Relaxed crystal structures

TiCl3 (Fddd), relaxed in r2SCAN+U+rVV10:
{"group": "Fddd", "origin": 2, "cell": {"a": 7.164, "b": 9.954, "c": 21.667}, "sites": [["Ti", "16g", 0.125, 0.125, 0.7055], ["Cl", "16e", 0.8603, 0.125, 0.125], ["Cl", "32h", 0.6261, 0.3637, 0.0364]]}

CsTi2Cl7 (I41/amd), relaxed in r2SCAN+U+rVV10:
{"group": "I4_1/amd", "origin": 2, "cell": {"a": 7.288, "c": 19.406}, "sites": [["Cs", "4b", 0, 0.25, 0.375], ["Ti", "8e", 0, 0.25, 0.002], ["Cl", "4a", 0, 0.75, 0.125], ["Cl", "8e", 0, 0.25, 0.1195], ["Cl", "16f", 0.2313, 0, 0]]}

CrTiCl4 (C2/c), relaxed in r2SCAN+U+rVV10:
{"group": "C2/c", "cell": {"a": 10.051, "b": 10.195, "c": 7.396, "beta": 132.98}, "sites": [["Cr", "4a", 0, 0, 0], ["Ti", "4c", 0.25, 0.25, 0], ["Cl", "8f", 0.983, 0.2382, 0.9744], ["Cl", "8f", 0.2464, 0.0021, 0.0173]]}

RbTiCl3 (C2/m), relaxed in r2SCAN+U+rVV10:
{"group": "C2/m", "cell": {"a": 12.184, "b": 7.007, "c": 6.26, "beta": 96.99}, "sites": [["Rb", "4i", 0.335, 0, 0.2559], ["Ti", "2a", 0, 0, 0], ["Ti", "2c", 0, 0, 0.5], ["Cl", "4i", 0.1661, 0, 0.791], ["Cl", "8j", 0.0831, 0.2477, 0.2743]]}
